Relaxed point defects in C2B9N9 (Cm)

Each is one defect in a periodic cell, named by the atoms that it adds and removes. Nearby atoms may have rearranged, and its site needn't be the most stable one. Unless it was free, the lattice is the bulk crystal's, which may come from another functional.

One interstitial B atom (B82C18N81, charge +1), loosely relaxed in r2SCAN+rVV10:
181
Lattice="-7.5737 0 4.3074 4.9195 0 8.3872 2.4597 18.7349 4.1936" pbc="T T T"
C -0.161 0 1.402
N -0.296 2.431 1.488
C -0.417 1.212 2.104
B -3.612 -0.001 2.198
B -0.503 3.717 2.202
B -0.493 6.221 2.193
B -2.135 -0.001 3.479
C -0.969 1.191 3.455
N -4.035 2.5 3.647
N -0.822 3.731 3.601
N -0.779 6.227 3.604
N -0.778 8.727 3.603
N -3.677 0 3.731
C -7.409 -0.001 4.307
C -0.832 -0.001 4.319
B 2.443 1.249 4.265
B -1.022 2.493 4.284
B -4.239 3.76 4.343
B 2.427 3.756 4.262
B -0.937 4.988 4.31
B -4.273 6.257 4.338
B 2.421 6.257 4.263
B -0.928 7.481 4.309
B 2.417 8.757 4.265
B -0.927 9.978 4.306
B 2.412 11.256 4.268
B -0.925 12.477 4.299
B 2.426 13.748 4.274
B -4.097 1.29 4.397
C -1.026 0 5.742
N 2.128 1.252 5.666
N -1.192 2.447 5.72
N 2.132 3.754 5.67
N -1.221 4.964 5.719
N -4.564 6.256 5.75
N 2.13 6.257 5.674
N -1.221 7.472 5.719
N 2.126 8.76 5.677
N -1.22 9.976 5.717
N 2.119 11.265 5.68
N -1.219 12.479 5.712
N 2.118 13.779 5.685
N -1.216 14.979 5.707
N 2.164 16.302 5.681
N -4.454 1.253 5.77
N -4.534 3.752 5.753
N -4.568 8.758 5.753
C 2.043 17.521 6.297
B 1.98 0 6.373
C -1.24 1.218 6.424
B 1.974 2.501 6.37
B -1.342 3.718 6.436
B 1.98 5.006 6.374
B -1.369 6.223 6.425
B 1.978 7.509 6.38
B -1.371 8.726 6.422
B 1.973 10.009 6.383
B -1.371 11.227 6.419
B 1.968 12.512 6.387
B -1.366 13.726 6.413
B 1.958 15.017 6.396
B -1.336 16.229 6.407
B -4.612 0 6.48
B -4.664 2.509 6.467
B -4.703 5.009 6.455
B -4.716 7.509 6.456
B -4.718 10.008 6.459
B -4.707 12.512 6.462
C 1.491 17.542 7.648
N 1.687 -0.001 7.781
C -1.524 1.214 7.793
N 1.668 2.505 7.778
N -1.615 3.74 7.846
N 1.683 5.005 7.786
N -1.657 6.231 7.837
N 1.685 7.506 7.791
N -1.665 8.727 7.833
N 1.683 10.008 7.795
N -1.666 11.227 7.83
N 1.683 12.508 7.798
N -1.656 13.731 7.827
N 1.639 15.003 7.795
N -1.572 16.234 7.84
N -4.96 -0.001 7.869
N -4.99 2.502 7.865
N -5 5.004 7.864
N -5.006 7.506 7.868
N -5.011 10.009 7.871
N -5.008 12.509 7.874
N -4.959 14.995 7.885
C -1.645 0 8.487
B 1.52 1.251 8.474
B 1.526 3.754 8.483
B -1.787 4.988 8.543
B 4.886 4.986 8.467
B 1.534 6.256 8.492
B -1.812 7.481 8.54
B 4.871 7.478 8.463
B 1.534 8.756 8.497
B -1.816 9.977 8.536
B 4.875 9.976 8.46
B 1.534 11.254 8.501
B -1.811 12.476 8.532
B 4.882 12.476 8.456
B 1.524 13.747 8.505
B -1.776 14.974 8.537
B 4.889 14.979 8.454
B 1.437 16.241 8.478
B 4.904 17.484 8.459
B -1.724 2.497 8.55
B -5.06 16.244 8.563
B -1.635 17.444 8.591
C -1.931 0 9.901
N 1.256 1.259 9.894
N 1.241 3.754 9.902
N 4.577 4.955 9.878
N 1.24 6.256 9.905
N 4.578 7.469 9.875
N 1.24 8.758 9.909
N -2.108 9.976 9.948
N 4.584 9.974 9.872
N 1.241 11.262 9.912
N -2.102 12.478 9.944
N 4.59 12.477 9.868
N 1.242 13.769 9.914
N -2.071 14.98 9.946
N 4.593 14.979 9.863
N 1.269 16.288 9.915
N 4.588 17.482 9.861
N -2.004 2.453 9.971
N -2.077 4.963 9.955
N -2.105 7.471 9.952
N -1.992 17.482 9.965
C -2.094 1.217 10.625
B 1.121 2.504 10.6
B 1.092 5.008 10.606
B 1.088 7.508 10.611
B 4.432 8.724 10.578
B 1.089 10.008 10.615
B 4.437 11.226 10.574
B 1.093 12.509 10.62
B -2.24 13.725 10.65
B 4.44 13.728 10.568
B 1.12 15.016 10.63
B 4.436 16.231 10.562
C 1.22 17.517 10.617
B -2.198 3.719 10.673
B -2.247 6.22 10.656
B -2.258 8.725 10.653
B -2.255 11.226 10.651
B -2.201 16.225 10.66
C -2.362 1.213 12.005
N 0.801 5.003 12.019
N 0.793 7.505 12.022
N 0.795 10.006 12.026
N 4.145 11.227 11.986
N 0.804 12.503 12.031
N 4.143 13.728 11.98
N 0.846 14.993 12.04
N 4.13 16.229 11.971
C 0.936 17.52 11.987
N -2.5 3.739 12.079
N -2.547 6.226 12.068
N -2.551 8.724 12.065
N -2.546 11.226 12.062
N -2.538 13.729 12.059
N -2.528 16.233 12.058
B 0.644 8.756 12.728
B 0.648 11.253 12.733
B 0.674 13.746 12.738
B 3.987 14.979 12.676
B 0.737 16.236 12.743
B 3.98 17.482 12.667
B -2.602 2.489 12.756
N 0.355 11.262 14.145
N 3.716 17.474 14.087
N 0.383 13.77 14.15
N 0.456 16.281 14.163
C 0.367 17.518 14.817
B 0.262 15.016 14.866
C 0.098 17.52 16.198

One interstitial B atom (B82C18N81, charge +3), loosely relaxed in r2SCAN+rVV10:
181
Lattice="-7.5737 0 4.3074 4.9195 0 8.3872 2.4597 18.7349 4.1936" pbc="T T T"
C -0.465 0.018 1.336
N -0.286 2.477 1.507
C -0.452 1.274 2.15
B -0.424 3.762 2.231
B -0.441 6.25 2.217
B -3.807 0.006 2.256
C -0.73 1.227 3.512
N -4.127 0.007 3.648
N -4.15 2.508 3.642
N -0.719 3.761 3.627
N -0.736 6.246 3.626
N -0.751 8.741 3.625
C -0.906 0.001 4.192
B 2.412 1.261 4.257
B -0.874 2.52 4.298
B 2.427 3.767 4.27
B -0.886 5.016 4.333
B 2.442 6.265 4.282
B -0.898 7.499 4.331
B 2.439 8.756 4.283
B -0.909 9.989 4.329
B 2.427 11.244 4.278
B -0.913 12.482 4.325
B 2.43 13.724 4.277
B -4.289 1.262 4.35
B -4.273 3.769 4.353
B -4.246 6.266 4.36
C -1.171 0.003 5.614
N 2.168 1.259 5.696
N -1.183 2.46 5.715
N 2.145 3.758 5.69
N -1.193 4.976 5.738
N 2.147 6.259 5.694
N -1.195 7.484 5.741
N 2.146 8.757 5.694
N -1.202 9.987 5.74
N 2.134 11.257 5.687
N -1.207 12.489 5.735
N 2.127 13.763 5.681
N -1.192 14.992 5.734
N 2.109 16.281 5.671
N -4.601 1.256 5.755
N -4.56 3.758 5.763
N -4.536 6.258 5.77
N -4.538 8.759 5.771
C -1.322 1.231 6.347
C 1.915 17.484 6.309
B 2.146 0.011 6.358
B 2.006 2.525 6.384
B -1.354 3.737 6.437
B 1.989 5.022 6.394
B -1.352 6.241 6.442
B 1.996 7.514 6.4
B -1.35 8.738 6.446
B 1.99 10.004 6.398
B -1.355 11.233 6.443
B 1.978 12.496 6.392
B -1.355 13.728 6.44
B 1.964 14.987 6.396
B -1.344 16.227 6.443
B -4.727 0.006 6.462
B -4.724 2.514 6.46
B -4.694 5.017 6.471
B -4.686 7.512 6.476
B -4.694 10.006 6.473
B -4.693 12.5 6.469
C -1.619 1.216 7.732
C 1.674 17.514 7.685
N 1.709 2.512 7.807
N -1.669 3.744 7.841
N 1.686 5.01 7.804
N 1.704 7.507 7.811
N 1.7 10.005 7.808
N 1.686 12.5 7.8
N -1.653 13.739 7.848
N 1.672 14.988 7.794
N -1.66 16.242 7.843
N -5.021 0.007 7.876
N 2.186 0.021 7.907
N -5.016 2.508 7.874
N -4.986 5.008 7.884
N -1.656 6.235 7.852
N -4.979 7.506 7.887
N -1.644 8.736 7.857
N -4.989 10.004 7.883
N -1.647 11.238 7.853
N -4.997 12.5 7.877
N -4.957 14.987 7.884
B 3.577 0.312 8.348
C -1.749 0.001 8.415
B -1.826 2.499 8.498
B 4.863 2.528 8.463
B 1.524 3.784 8.511
B -1.827 5.001 8.546
B 4.898 5.011 8.484
B 1.547 6.269 8.515
B 4.906 7.496 8.486
B 1.554 8.758 8.516
B 4.9 9.987 8.484
B 1.544 11.247 8.511
B 4.896 12.482 8.479
B 1.534 13.73 8.504
B 4.899 14.982 8.472
B 1.538 16.225 8.476
B 4.892 17.488 8.458
C -4.87 18.689 8.495
B 1.6 1.325 8.558
B -1.801 7.492 8.558
B -1.794 9.986 8.56
B -1.8 12.481 8.556
B -1.804 14.98 8.551
B -5.061 16.203 8.579
B -1.808 17.486 8.551
C -2.052 0 9.849
N 1.245 1.258 9.921
N -2.186 2.432 9.93
N 1.229 3.758 9.917
N 4.637 4.983 9.897
N 1.259 6.259 9.926
N 4.62 7.487 9.897
N 1.265 8.759 9.927
N 4.608 9.989 9.895
N 1.256 11.26 9.922
N 4.606 12.49 9.892
N 1.253 13.766 9.914
N 4.632 14.993 9.895
N 1.271 16.282 9.902
N 4.669 17.494 9.901
N -2.135 4.961 9.958
N -2.091 7.477 9.969
N -2.084 9.984 9.971
N -2.093 12.487 9.966
N -2.101 14.989 9.96
N -2.119 17.491 9.956
C -2.315 1.221 10.544
C 1.146 17.51 10.538
B 1.07 2.526 10.629
B 1.097 5.022 10.629
B 1.116 7.515 10.633
B 4.462 8.742 10.602
B 1.112 10.007 10.63
B 4.453 11.235 10.599
B 1.105 12.502 10.624
B 4.465 13.729 10.595
B 1.113 15.002 10.621
B 4.521 16.227 10.597
B -2.313 3.733 10.656
B -2.253 6.236 10.669
B -2.234 8.735 10.676
B -2.237 11.232 10.673
B -2.244 13.73 10.668
B -2.252 16.234 10.661
C 0.875 17.521 11.93
C -2.687 1.191 11.971
N 0.81 5.008 12.038
N 0.827 7.508 12.043
N 0.821 10.007 12.041
N 4.158 11.241 12.01
N 0.817 12.504 12.036
N 4.167 13.742 12.006
N 0.832 14.992 12.03
N 4.254 16.246 12.022
N -2.572 3.739 12.073
N -2.527 6.236 12.083
N -2.521 8.736 12.087
N -2.527 11.238 12.085
N -2.532 13.74 12.081
N -2.542 16.241 12.076
B 0.675 8.759 12.748
B 0.668 11.249 12.743
B 0.677 13.737 12.736
B 4.035 14.973 12.717
B 0.705 16.233 12.697
B 4.161 17.437 12.771
N 0.436 16.29 14.142
N 3.763 17.496 14.126
N 0.375 11.261 14.153
N 0.394 13.772 14.153
C 0.335 17.503 14.763
B 0.27 14.997 14.864
C 0.138 17.494 16.192

One interstitial B atom (B82C18N81, charge -1), loosely relaxed in r2SCAN+rVV10:
181
Lattice="-7.5737 0 4.3074 4.9195 0 8.3872 2.4597 18.7349 4.1936" pbc="T T T"
N -0.224 2.461 1.544
B -3.784 0.032 2.221
C -0.321 1.217 2.228
B -0.421 3.712 2.236
B -0.466 6.225 2.212
N -4.152 0.009 3.618
C -0.633 1.214 3.589
N -4.173 2.513 3.626
N -0.726 3.746 3.644
N -0.76 6.236 3.624
N -0.752 8.734 3.615
B 2.348 1.256 4.234
B 2.364 3.754 4.245
C -0.792 0.001 4.291
B -4.317 1.255 4.322
B -0.856 2.494 4.345
B -4.292 3.755 4.332
B -0.907 4.987 4.334
B -4.254 6.253 4.343
B 2.414 6.255 4.263
B -0.91 7.483 4.321
B 2.446 8.753 4.277
B -0.896 9.986 4.313
B 2.461 11.249 4.289
B -0.881 12.488 4.306
B 2.487 13.74 4.306
B 2.518 16.227 4.302
N 2.041 1.264 5.638
N 2.031 3.767 5.645
N -4.616 1.259 5.73
N -4.574 3.761 5.745
N -1.218 4.971 5.741
N 2.103 6.264 5.67
N -1.209 7.48 5.733
N 2.147 8.76 5.687
N -1.189 9.983 5.726
N 2.165 11.259 5.7
N -1.172 12.486 5.719
N 2.187 13.762 5.715
N -1.151 14.991 5.714
N 2.229 16.273 5.731
C 2.288 18.731 5.708
N -1.189 2.454 5.755
N -4.541 6.259 5.757
N -4.527 8.757 5.766
B 1.975 0 6.312
B -4.757 0.007 6.434
C -1.309 1.212 6.416
B -4.751 2.503 6.439
B 1.88 2.516 6.366
B 1.905 5.009 6.362
B -1.372 6.224 6.438
B 1.972 7.508 6.382
B -1.351 8.732 6.433
B 2.004 10.008 6.397
B -1.33 11.237 6.425
B 2.021 12.512 6.41
B -1.312 13.744 6.418
B 2.053 15.023 6.431
B -1.301 16.255 6.411
C 2.127 17.519 6.423
B -1.37 3.715 6.456
B -4.711 5.004 6.453
B -4.685 7.504 6.465
B -4.674 10.005 6.475
B -4.661 12.506 6.487
N -5.046 0.006 7.842
C -1.631 1.211 7.782
N -5.056 2.511 7.845
N 1.617 2.541 7.763
N 1.595 5.025 7.768
N -1.679 6.236 7.848
N 1.674 7.514 7.793
N -1.646 8.734 7.845
N 1.709 10.008 7.808
N -1.621 11.235 7.838
N 1.723 12.501 7.821
N -1.607 13.738 7.829
N 1.753 14.988 7.84
N -1.627 16.243 7.816
C 1.826 17.521 7.79
N -1.694 3.747 7.854
N -5.019 5.011 7.861
N -4.983 7.508 7.876
N -4.968 10.003 7.887
N -4.953 12.494 7.9
N -4.914 14.976 7.916
B 3.36 0.618 8.201
B 4.908 14.993 8.445
B 4.845 17.491 8.419
C -1.766 0 8.493
B -1.834 2.49 8.54
B 4.819 2.496 8.479
B 1.468 3.76 8.468
B 4.864 4.99 8.486
B 1.496 6.26 8.487
B -1.814 7.483 8.549
B 4.89 7.484 8.477
B 1.546 8.758 8.505
B -1.783 9.986 8.544
B 4.91 9.986 8.469
B 1.566 11.255 8.519
B -1.763 12.491 8.536
B 4.922 12.489 8.46
B 1.584 13.748 8.533
B -1.768 14.998 8.523
B 1.628 16.239 8.544
B -1.829 17.499 8.513
B 1.947 1.338 8.598
B -1.845 4.986 8.553
N 4.558 17.478 9.828
C -2.109 0.004 9.885
N 1.301 1.271 9.933
N 1.229 3.767 9.9
N 4.607 4.974 9.903
N 1.227 6.264 9.905
N 4.603 7.48 9.89
N 1.257 8.761 9.918
N 4.618 9.982 9.882
N 1.273 11.26 9.93
N -2.057 12.485 9.948
N 4.63 12.484 9.873
N 1.29 13.764 9.944
N -2.066 14.986 9.935
N 4.627 14.984 9.861
N -2.135 17.489 9.922
C 1.344 18.732 9.884
N -2.175 2.447 9.953
N -2.151 4.965 9.964
N -2.106 7.478 9.962
N -2.075 9.982 9.957
N 1.322 16.277 9.959
C -2.325 1.204 10.589
B 1.084 2.501 10.607
B 1.084 5.002 10.604
B 1.101 7.506 10.617
B 4.46 8.731 10.59
B 1.119 10.007 10.628
B 4.475 11.236 10.58
B 1.13 12.511 10.64
B -2.21 13.742 10.645
B 4.483 13.74 10.572
B -2.248 16.244 10.628
B 4.471 16.241 10.556
C 1.184 17.519 10.624
B -2.323 3.71 10.675
B -2.274 6.222 10.667
B -2.237 8.731 10.663
B -2.214 11.237 10.656
B 1.15 15.019 10.662
C -2.759 1.23 11.957
N 0.798 5.012 12.021
N 0.823 7.509 12.032
N 0.832 10.005 12.041
N 4.181 11.234 11.993
N 4.191 13.734 11.985
N -2.543 16.233 12.038
N 4.21 16.232 11.978
C 0.882 17.519 11.991
N 4.398 18.718 11.955
N -2.607 3.747 12.086
N -2.552 6.236 12.081
N -2.524 8.734 12.077
N -2.506 11.234 12.069
N 0.84 12.498 12.052
N -2.503 13.735 12.058
N 0.857 14.986 12.068
C 7.215 18.689 12.635
B 0.681 8.753 12.741
B 4.053 14.988 12.688
B 4.119 17.475 12.695
B 0.688 11.251 12.751
B 0.7 13.744 12.764
B 0.711 16.239 12.764
N 3.801 17.502 14.094
N 0.399 11.255 14.163
N 0.416 13.755 14.175
N 0.413 16.266 14.181
B 0.277 15.011 14.89
C 0.238 17.503 14.852
C -0.021 17.488 16.203

One interstitial B atom (B82C18N81, charge -3), loosely relaxed in r2SCAN+rVV10:
181
Lattice="-7.5737 0 4.3074 4.9195 0 8.3872 2.4597 18.7349 4.1936" pbc="T T T"
N -0.271 2.451 1.528
B -3.822 0.012 2.238
C -0.414 1.203 2.191
B -0.424 3.702 2.237
B -0.427 6.215 2.218
C -0.701 1.205 3.554
N -0.716 3.744 3.641
N -0.715 6.238 3.63
N -0.739 8.733 3.618
N -4.048 2.494 3.673
B 2.372 1.243 4.28
B -0.864 2.48 4.347
B 2.448 3.735 4.281
B -0.861 4.98 4.339
B 2.48 6.237 4.281
B -0.875 7.479 4.327
B 2.462 8.741 4.272
B -0.899 9.983 4.316
B 2.446 11.246 4.266
B -0.906 12.487 4.313
B 2.448 13.746 4.269
B 2.47 16.244 4.266
B -4.251 1.237 4.364
B -4.196 3.729 4.369
B -4.206 6.231 4.355
C 2.206 18.719 5.633
N 2.099 1.246 5.685
N 2.201 3.752 5.696
N -1.15 4.982 5.747
N 2.198 6.249 5.694
N -1.165 7.484 5.739
N 2.171 8.746 5.685
N -1.191 9.983 5.729
N 2.155 11.244 5.678
N -1.201 12.48 5.725
N 2.158 13.75 5.682
N -1.202 14.978 5.727
N 2.175 16.267 5.691
N -4.596 1.245 5.762
N -1.149 2.471 5.752
N -4.502 3.744 5.78
N -4.498 6.246 5.769
N -4.524 8.745 5.76
B 2.004 2.49 6.414
B 2.065 4.984 6.404
B 2.038 7.489 6.393
B -1.327 8.73 6.438
B 2.011 9.994 6.384
B -1.348 11.236 6.431
B 2.005 12.502 6.381
B -1.355 13.742 6.429
B 2.012 15.014 6.396
B -1.373 16.25 6.424
C 2.038 17.509 6.367
B -4.756 -0.001 6.47
C -1.257 1.19 6.469
B -4.705 2.482 6.479
B -1.306 3.713 6.462
B -4.65 4.985 6.476
B -1.305 6.222 6.45
B -4.66 7.489 6.468
B -4.683 9.996 6.46
B -4.69 12.509 6.457
C -2.154 1.251 7.681
C 1.739 17.5 7.736
N 1.706 2.513 7.799
N 1.795 5.003 7.819
N 1.748 7.496 7.807
N 1.716 9.991 7.797
N -1.641 11.23 7.844
N 1.709 12.48 7.793
N -1.653 13.729 7.842
N 1.714 14.961 7.798
N -1.669 16.23 7.84
N -5.059 2.501 7.872
N -1.622 3.766 7.859
N -4.956 5 7.884
N -1.597 6.243 7.861
N -4.952 7.496 7.88
N -1.62 8.734 7.851
N -4.974 9.992 7.873
N -4.981 12.489 7.871
N -4.97 14.979 7.88
N -1.647 18.728 7.854
B -0.596 1.163 7.988
B 1.076 1.254 8.419
C -1.722 0.035 8.456
B -1.786 2.454 8.533
B 4.927 2.479 8.492
B 1.597 3.723 8.506
B 4.935 4.974 8.495
B 1.615 6.234 8.514
B 4.925 7.474 8.481
B 1.579 8.739 8.504
B 4.905 9.979 8.472
B 1.559 11.24 8.499
B -1.796 12.487 8.544
B 4.894 12.485 8.467
B 1.558 13.732 8.501
B -1.808 14.995 8.542
B 4.885 14.99 8.468
B 1.564 16.223 8.491
B -1.824 17.491 8.549
B 4.853 17.488 8.47
C -5.074 18.728 8.536
C 1.588 18.718 8.466
B -1.756 4.973 8.561
B -1.758 7.477 8.561
B -1.781 9.981 8.55
C 1.274 18.694 9.839
C -2.046 0.005 9.895
N 1.237 1.245 9.941
N 1.282 3.743 9.926
N 4.648 4.968 9.91
N 1.308 6.244 9.926
N 4.634 7.476 9.896
N 1.283 8.742 9.916
N 4.611 9.977 9.885
N 1.264 11.239 9.911
N 4.602 12.476 9.879
N 1.26 13.739 9.911
N 4.608 14.974 9.882
N 1.251 16.241 9.901
N 4.604 17.473 9.882
N -2.085 2.458 9.997
N -2.057 4.972 9.983
N -2.055 7.477 9.974
N -2.075 9.979 9.963
N -2.089 12.479 9.957
N -2.098 14.98 9.957
N -2.139 17.48 9.955
C -2.203 1.215 10.645
B 1.135 2.466 10.631
B 1.152 4.973 10.625
B 1.143 7.484 10.622
B 4.472 8.724 10.593
B 1.121 9.99 10.616
B 4.455 11.232 10.584
B 1.11 12.498 10.614
B 4.458 13.737 10.584
B 1.104 15.005 10.62
B 4.469 16.241 10.591
C 1.104 17.483 10.566
B 4.435 18.728 10.607
B -2.211 3.696 10.692
B -2.201 6.208 10.678
B -2.215 8.722 10.668
B -2.233 11.232 10.661
B -2.241 13.74 10.659
B -2.262 16.243 10.662
C 0.813 17.5 11.932
C -2.474 1.204 12.023
N 0.873 4.992 12.047
N 0.849 7.492 12.036
N 0.826 9.989 12.028
N 4.162 11.23 11.997
N 0.815 12.484 12.027
N 4.17 13.726 11.998
N 0.809 14.972 12.027
N 4.202 16.222 12.006
N 4.148 18.717 11.992
N -2.491 3.739 12.111
N -2.491 6.233 12.097
N -2.509 8.731 12.082
N -2.526 11.227 12.074
N -2.534 13.727 12.071
N -2.561 16.226 12.07
N -2.602 18.729 12.067
B 0.687 8.737 12.734
B 0.67 11.242 12.73
B 0.665 13.745 12.731
B 4.026 14.993 12.702
B 0.67 16.254 12.707
B 4.01 17.502 12.693
N 0.378 11.246 14.142
N 0.377 13.754 14.145
N 0.39 16.273 14.15
N 3.676 17.479 14.107
C 0.269 17.536 14.816
B 0.238 15.032 14.853
C -0.006 17.521 16.205

One interstitial B atom (B82C18N81, charge +2, atomic moments summing to 0.6 μB), loosely relaxed in r2SCAN+rVV10:
181
Lattice="-7.5737 0 4.3074 4.9195 0 8.3872 2.4597 18.7349 4.1936" pbc="T T T"
C -0.2 -0.001 1.395
N -0.317 2.428 1.488
C -0.438 1.214 2.094
B -3.732 -0.001 2.163
B -0.511 3.724 2.203
B -0.495 6.225 2.195
B -2.123 -0.001 3.508
C -0.947 1.187 3.481
N -4.034 2.501 3.643
N -0.824 3.733 3.603
N -0.781 6.228 3.606
N -0.78 8.727 3.605
N -3.636 -0.001 3.711
C -7.434 0 4.291
C -0.735 -0.001 4.323
B 2.461 1.253 4.264
B -1.009 2.505 4.29
B -4.239 3.767 4.342
B 2.437 3.759 4.26
B -0.938 4.995 4.314
B -4.275 6.26 4.339
B 2.422 6.259 4.264
B -0.93 7.484 4.312
B 2.413 8.757 4.269
B -0.928 9.978 4.308
B 2.409 11.253 4.271
B -0.923 12.474 4.301
B 2.423 13.744 4.274
B -4.085 1.299 4.394
C -1.017 -0.001 5.724
N 2.147 1.251 5.668
N -1.184 2.45 5.725
N 2.142 3.754 5.67
N -1.219 4.966 5.723
N 2.13 6.257 5.675
N -1.222 7.474 5.722
N 2.122 8.76 5.68
N -1.222 9.977 5.719
N 2.116 11.265 5.683
N -1.217 12.479 5.713
N 2.113 13.779 5.686
N -1.205 14.981 5.708
N 2.142 16.305 5.682
N -4.439 1.25 5.764
N -4.53 3.752 5.751
N -4.566 6.255 5.75
N -4.572 8.758 5.756
C 2.022 17.52 6.288
B 1.999 0 6.37
C -1.241 1.23 6.413
B 1.991 2.506 6.367
B -1.34 3.73 6.442
B 1.985 5.009 6.375
B -1.368 6.23 6.428
B 1.976 7.51 6.382
B -1.373 8.729 6.425
B 1.97 10.008 6.387
B -1.372 11.226 6.42
B 1.965 12.508 6.389
B -1.362 13.722 6.414
B 1.95 15.009 6.396
B -1.338 16.219 6.406
B -4.599 0 6.478
B -4.655 2.511 6.463
B -4.701 5.012 6.456
B -4.719 7.509 6.458
B -4.721 10.007 6.463
B -4.707 12.508 6.466
C 1.513 17.546 7.674
N 1.686 0 7.779
C -1.53 1.217 7.782
N 1.682 2.504 7.778
N -1.616 3.744 7.848
N 1.688 5.005 7.787
N -1.656 6.233 7.839
N 1.684 7.506 7.794
N -1.667 8.729 7.836
N 1.68 10.007 7.798
N -1.668 11.229 7.832
N 1.68 12.507 7.8
N -1.656 13.73 7.826
N 1.637 15.001 7.796
N -1.572 16.233 7.837
N -4.948 -0.001 7.867
N -4.978 2.501 7.862
N -4.996 5.004 7.864
N -5.008 7.506 7.87
N -5.014 10.008 7.874
N -5.009 12.508 7.878
N -4.965 14.997 7.887
C -1.655 -0.001 8.473
B 1.52 1.254 8.463
B -1.729 2.504 8.543
B 1.535 3.759 8.481
B -1.787 4.996 8.547
B 4.883 4.989 8.467
B 1.535 6.259 8.494
B -1.814 7.484 8.543
B 4.869 7.481 8.465
B 1.531 8.756 8.501
B -1.819 9.978 8.539
B 4.872 9.976 8.462
B 1.531 11.25 8.505
B -1.814 12.474 8.533
B 4.883 12.474 8.458
B 1.523 13.739 8.509
B -1.777 14.967 8.537
B 4.898 14.975 8.454
B 1.451 16.229 8.483
B 4.921 17.481 8.458
B -5.077 16.244 8.557
B -1.624 17.435 8.588
C -1.944 -0.001 9.892
N 1.237 1.255 9.89
N 1.253 3.753 9.901
N 4.572 4.954 9.878
N 1.242 6.255 9.906
N 4.576 7.469 9.877
N 1.237 8.757 9.912
N -2.112 9.976 9.95
N 4.582 9.974 9.874
N 1.239 11.259 9.916
N -2.104 12.479 9.944
N 4.591 12.477 9.869
N 1.243 13.767 9.918
N -2.068 14.981 9.945
N 4.603 14.979 9.864
N 1.276 16.284 9.918
N 4.607 17.483 9.862
N -2.009 2.454 9.964
N -2.077 4.964 9.958
N -2.107 7.472 9.955
N -1.978 17.484 9.959
C -2.108 1.222 10.61
B 1.121 2.514 10.6
B 1.096 5.012 10.607
B 1.087 7.509 10.614
B 4.429 8.726 10.581
B 1.087 10.005 10.619
B 4.436 11.224 10.576
B 1.094 12.503 10.623
B 4.446 13.725 10.569
B 1.122 15.004 10.636
B 4.452 16.228 10.562
C 1.219 17.504 10.607
B -2.202 3.724 10.673
B -2.248 6.225 10.659
B -2.261 8.726 10.656
B -2.258 11.224 10.653
B -2.239 13.722 10.65
B -2.193 16.222 10.658
C -2.383 1.212 11.996
N 0.802 5.003 12.019
N 0.791 7.505 12.025
N 0.793 10.005 12.03
N 4.145 11.227 11.988
N 0.805 12.501 12.033
N 4.149 13.729 11.981
N 0.846 14.989 12.042
N 4.143 16.23 11.972
C 0.93 17.517 11.976
N -2.505 3.737 12.08
N -2.548 6.226 12.071
N -2.555 8.726 12.067
N -2.548 11.227 12.064
N -2.535 13.729 12.059
N -2.517 16.233 12.056
B 0.641 8.756 12.732
B 0.647 11.25 12.737
B 0.675 13.738 12.742
B 3.997 14.975 12.675
B 0.732 16.23 12.737
B 3.98 17.48 12.657
B -2.617 2.49 12.751
N 0.354 11.262 14.148
N 3.697 17.478 14.084
N 0.384 13.769 14.153
N 0.451 16.279 14.158
C 0.352 17.512 14.804
B 0.259 15.01 14.867
C 0.077 17.522 16.189
